Relaxed point defects in Sc2In4O9 (P-3c1)

Each is one defect in a periodic cell, named by the atoms that it adds and removes. Nearby atoms may have rearranged, and its site needn't be the most stable one. Unless it was free, the lattice is the bulk crystal's, which may come from another functional.

One interstitial Ga atom (GaIn32O72Sc16, charge +3), loosely relaxed in r2SCAN:
121
Lattice="10.8826 0 0 5.4413 9.4246 0 0 0 14.5235" pbc="T T T"
Ga 5.427 0.01 0.005
In 5.445 3.199 0.369
In 10.876 3.153 0.373
In 8.111 7.848 0.369
In 13.633 7.837 0.368
O 3.783 0.126 1.152
O 8.969 0.192 1.219
O 6.361 1.387 1.151
O 1.114 1.521 1.215
O 3.513 2.981 1.217
O 8.903 3.002 1.214
O 6.305 4.917 1.201
O 11.731 4.938 1.215
O 3.806 6.232 1.201
O 9.267 6.287 1.218
O 6.194 7.738 1.201
O 11.603 7.948 1.151
Sc 10.871 0.003 2.112
Sc 2.726 4.723 2.111
Sc 8.152 4.735 2.111
Sc 5.441 0.015 2.572
In 2.692 1.615 2.79
In 8.199 1.588 2.789
In 5.436 6.295 2.775
In 10.862 6.26 2.788
O 10.125 1.38 3.612
O 7.322 3.333 3.586
O 12.792 3.388 3.612
O 4.29 4.718 3.613
O 9.718 4.694 3.612
O 7.376 6.091 3.614
O 12.811 6.145 3.587
O 15.527 8.077 3.615
O 7.06 9.408 3.585
O 7.054 0.085 3.776
O 4.567 1.377 3.775
O 10.133 8.003 3.774
In 5.429 3.178 4.543
In 10.878 3.154 4.509
In 8.142 7.848 4.542
In 13.623 7.861 4.543
Sc 10.886 0.011 5.167
Sc 8.151 4.721 5.167
Sc 13.598 4.733 5.165
Sc 5.436 0.012 5.401
O 11.662 1.715 6.029
O 9.24 3.195 6.029
O 6.295 4.566 6.046
O 11.733 4.552 6.029
O 14.392 6.419 6.045
O 6.507 7.904 6.044
O 6.225 1.736 6.096
O 3.79 3.224 6.056
O 8.922 6.406 6.055
O 11.976 7.892 6.098
O 8.99 9.26 6.096
O 14.482 9.259 6.056
In 2.696 1.61 6.908
In 8.189 1.588 6.907
In 5.437 6.296 6.929
In 10.866 6.265 6.908
In 5.45 3.184 7.624
In 10.878 3.154 7.602
In 13.62 7.84 7.624
In 8.125 7.862 7.623
O 7.324 0.19 8.435
O 4.339 1.558 8.435
O 10.089 7.714 8.435
O 1.833 0.191 8.476
O 9.808 1.546 8.486
O 1.924 3.031 8.486
O 7.394 3.044 8.476
O 4.583 4.898 8.502
O 10.022 4.884 8.486
O 12.526 6.227 8.476
O 7.075 6.254 8.502
O 4.655 7.735 8.503
Sc 5.437 0.012 9.128
Sc 10.871 0.015 9.365
Sc 8.164 4.729 9.364
Sc 13.6 4.717 9.364
In 2.692 1.587 9.989
In 8.174 1.602 9.988
In 5.438 6.297 10.023
In 10.886 6.272 9.99
O 6.183 1.449 10.757
O 11.748 8.074 10.756
O 9.264 9.366 10.757
O 9.255 0.041 10.945
O 11.67 1.372 10.919
O 3.503 3.304 10.945
O 8.939 3.358 10.917
O 12.025 4.731 10.917
O 6.597 4.756 10.919
O 3.524 6.06 10.92
O 8.993 6.116 10.946
O 6.192 8.071 10.92
In 5.453 3.193 11.743
In 13.623 7.833 11.742
In 8.119 7.862 11.745
In 10.877 3.154 11.757
Sc 5.44 0.015 11.958
Sc 10.885 0.021 12.421
Sc 8.161 4.715 12.42
Sc 13.587 4.726 12.42
O 10.116 1.709 13.332
O 7.046 3.162 13.314
O 12.506 3.219 13.331
O 4.581 4.509 13.317
O 10.007 4.532 13.33
O 7.409 6.447 13.317
O 12.801 6.467 13.314
O 15.199 7.928 13.316
O 7.345 9.256 13.315
O 4.708 1.499 13.381
O 9.95 8.062 13.381
O 12.527 9.321 13.383
In 2.679 1.614 14.163
In 8.197 1.598 14.166
In 10.87 6.248 14.164
In 5.435 6.295 14.158

One interstitial Ga atom (GaIn32O72Sc16, charge +1), loosely relaxed in r2SCAN:
121
Lattice="10.8826 0 0 5.4413 9.4246 0 0 0 14.5235" pbc="T T T"
In 5.433 3.106 0.33
In 10.908 3.142 0.33
In 8.138 7.867 0.331
In 13.6 7.846 0.351
Ga 2.72 1.565 0.469
O 9.033 0.156 1.228
O 6.522 1.507 1.241
O 8.977 2.999 1.239
O 6.273 4.85 1.24
O 11.747 4.886 1.241
O 3.782 6.223 1.229
O 9.227 6.266 1.24
O 6.207 7.721 1.24
O 11.662 7.736 1.229
O 3.497 0.116 1.46
O 1.075 1.614 1.46
O 3.584 2.963 1.458
Sc 8.159 4.705 2.091
Sc 13.596 4.722 2.16
Sc 10.898 9.412 2.161
Sc 16.308 9.405 2.16
In 8.165 1.562 2.773
In 5.435 6.271 2.774
In 10.878 6.28 2.774
In 2.717 1.563 3.151
O 7.385 3.338 3.636
O 9.729 4.716 3.636
O 7.364 6.059 3.636
O 10.066 1.339 3.683
O 4.693 1.356 3.72
O 12.793 3.378 3.72
O 4.293 4.736 3.684
O 12.805 6.079 3.658
O 4.645 8.041 3.657
O 10.12 8.037 3.683
O 6.992 9.379 3.72
O 12.468 9.418 3.658
In 10.838 3.14 4.497
In 5.466 3.166 4.497
In 8.174 7.806 4.499
In 13.6 7.845 4.506
Sc 8.16 4.704 5.159
Sc 13.591 4.734 5.206
Sc 10.912 9.411 5.206
Sc 16.3 9.392 5.205
O 11.657 1.7 6.023
O 3.809 3.179 6.024
O 9.012 9.237 6.023
O 6.241 1.704 6.058
O 9.235 3.18 6.057
O 6.301 4.534 6.057
O 11.717 4.543 6.058
O 8.94 6.399 6.058
O 14.39 6.418 6.071
O 6.519 7.866 6.059
O 11.968 7.876 6.07
O 14.443 9.244 6.07
In 2.718 1.565 6.806
In 8.168 1.569 6.921
In 5.44 6.264 6.922
In 10.87 6.278 6.922
In 5.453 3.135 7.59
In 10.871 3.145 7.589
In 8.153 7.835 7.59
In 13.601 7.845 7.601
O 1.821 0.166 8.408
O 4.377 1.485 8.408
O 1.955 3.038 8.408
O 7.314 0.159 8.475
O 9.839 1.527 8.503
O 7.385 3.001 8.474
O 4.567 4.838 8.504
O 10.021 4.883 8.475
O 7.072 6.228 8.475
O 12.517 6.244 8.476
O 4.646 7.709 8.476
O 10.071 7.747 8.503
Sc 5.486 0.008 9.357
Sc 8.158 4.704 9.351
Sc 13.562 4.736 9.36
Sc 5.429 9.368 9.358
In 2.718 1.564 9.756
In 8.177 1.571 10.009
In 5.435 6.254 10.009
In 10.862 6.287 10.008
O 6.25 1.349 10.835
O 12.018 4.731 10.835
O 6.205 8.034 10.836
O 8.95 3.337 10.875
O 6.578 4.702 10.875
O 3.501 6.062 10.869
O 8.946 6.073 10.876
O 11.661 8.059 10.868
O 14.754 9.42 10.868
O 3.739 0.123 11.024
O 0.959 1.398 11.025
O 3.452 3.171 11.023
In 13.599 7.848 11.734
In 5.512 3.134 11.752
In 10.841 3.2 11.753
In 8.12 7.78 11.753
Sc 8.158 4.705 12.432
Sc 13.586 4.807 12.441
Sc 10.972 9.379 12.44
Sc 16.24 9.353 12.44
In 2.715 1.563 12.588
O 4.922 1.685 13.237
O 12.392 3.413 13.235
O 7.161 9.015 13.237
O 10.127 1.688 13.317
O 7.135 3.203 13.331
O 4.562 4.509 13.316
O 9.969 4.568 13.331
O 7.37 6.34 13.331
O 12.765 6.467 13.291
O 15.211 7.812 13.29
O 9.787 7.917 13.317
O 12.822 9.259 13.291
In 8.18 1.584 14.206
In 5.445 6.247 14.205
In 10.851 6.282 14.205

One interstitial Ga atom (GaIn32O72Sc16, charge +2, atomic moments summing to 0.9 μB), loosely relaxed in r2SCAN:
121
Lattice="10.8826 0 0 5.4413 9.4246 0 0 0 14.5235" pbc="T T T"
In 5.442 3.121 0.343
In 10.889 3.142 0.343
In 8.146 7.851 0.344
Ga 2.718 1.566 0.441
In 13.6 7.846 0.365
O 9.03 0.161 1.225
O 6.516 1.51 1.228
O 8.962 3 1.23
O 6.281 4.862 1.23
O 11.747 4.879 1.228
O 3.788 6.222 1.224
O 9.234 6.253 1.23
O 6.214 7.725 1.227
O 11.658 7.732 1.224
O 3.509 0.138 1.39
O 1.087 1.591 1.391
O 3.559 2.963 1.39
Sc 8.159 4.705 2.105
Sc 13.592 4.726 2.155
Sc 10.902 9.413 2.155
Sc 16.307 9.399 2.155
In 8.165 1.562 2.779
In 5.435 6.271 2.779
In 10.877 6.281 2.778
In 2.717 1.562 3.135
O 7.385 3.337 3.635
O 9.73 4.718 3.635
O 7.362 6.059 3.635
O 12.808 6.081 3.649
O 4.642 8.042 3.649
O 12.466 9.414 3.649
O 10.079 1.346 3.662
O 4.69 1.361 3.7
O 12.789 3.372 3.7
O 4.291 4.721 3.663
O 10.107 8.046 3.663
O 6.997 9.379 3.7
In 10.837 3.144 4.5
In 5.469 3.165 4.5
In 8.171 7.804 4.5
In 13.6 7.846 4.511
Sc 8.159 4.705 5.168
Sc 13.59 4.736 5.2
Sc 10.912 9.41 5.2
Sc 16.299 9.391 5.2
O 11.651 1.701 6.015
O 3.812 3.182 6.015
O 9.013 9.231 6.015
O 6.242 1.702 6.054
O 9.232 3.178 6.063
O 6.3 4.538 6.062
O 11.718 4.546 6.055
O 8.943 6.398 6.063
O 14.39 6.416 6.075
O 6.516 7.865 6.055
O 11.966 7.877 6.075
O 14.444 9.245 6.075
In 2.718 1.563 6.765
In 8.164 1.567 6.934
In 5.439 6.268 6.933
In 10.873 6.277 6.934
In 5.453 3.138 7.587
In 10.868 3.143 7.587
In 8.156 7.832 7.587
In 13.6 7.846 7.606
O 1.804 0.163 8.388
O 4.387 1.473 8.388
O 1.961 3.053 8.388
O 7.314 0.157 8.5
O 9.835 1.53 8.518
O 7.377 2.998 8.493
O 4.572 4.839 8.518
O 10.027 4.879 8.494
O 7.073 6.235 8.493
O 12.519 6.247 8.5
O 4.644 7.709 8.5
O 10.069 7.743 8.518
Sc 5.48 0 9.364
Sc 8.159 4.705 9.358
Sc 13.572 4.737 9.364
Sc 5.424 9.376 9.364
In 2.717 1.563 9.689
In 8.164 1.572 10.026
In 5.443 6.266 10.026
In 10.868 6.276 10.026
O 9.317 0.005 10.897
O 6.231 1.347 10.883
O 8.937 3.336 10.898
O 6.584 4.715 10.899
O 12.03 4.715 10.882
O 3.509 6.053 10.896
O 8.954 6.063 10.899
O 6.215 8.051 10.882
O 11.65 8.057 10.897
O 3.73 0.125 11.002
O 0.964 1.405 11.003
O 3.456 3.161 11.002
In 13.6 7.847 11.742
In 5.501 3.144 11.755
In 10.839 3.184 11.755
In 8.135 7.786 11.756
Sc 8.159 4.705 12.441
In 2.717 1.562 12.464
Sc 13.591 4.801 12.453
Sc 10.967 9.377 12.453
Sc 16.243 9.361 12.453
O 4.747 1.673 13.285
O 10.123 1.694 13.31
O 7.098 3.177 13.319
O 12.49 3.266 13.284
O 4.57 4.509 13.309
O 10.012 4.549 13.319
O 7.367 6.386 13.319
O 12.779 6.449 13.303
O 15.221 7.832 13.303
O 9.784 7.91 13.309
O 7.239 9.174 13.284
O 12.801 9.255 13.304
In 8.179 1.577 14.209
In 5.44 6.25 14.208
In 10.857 6.286 14.209
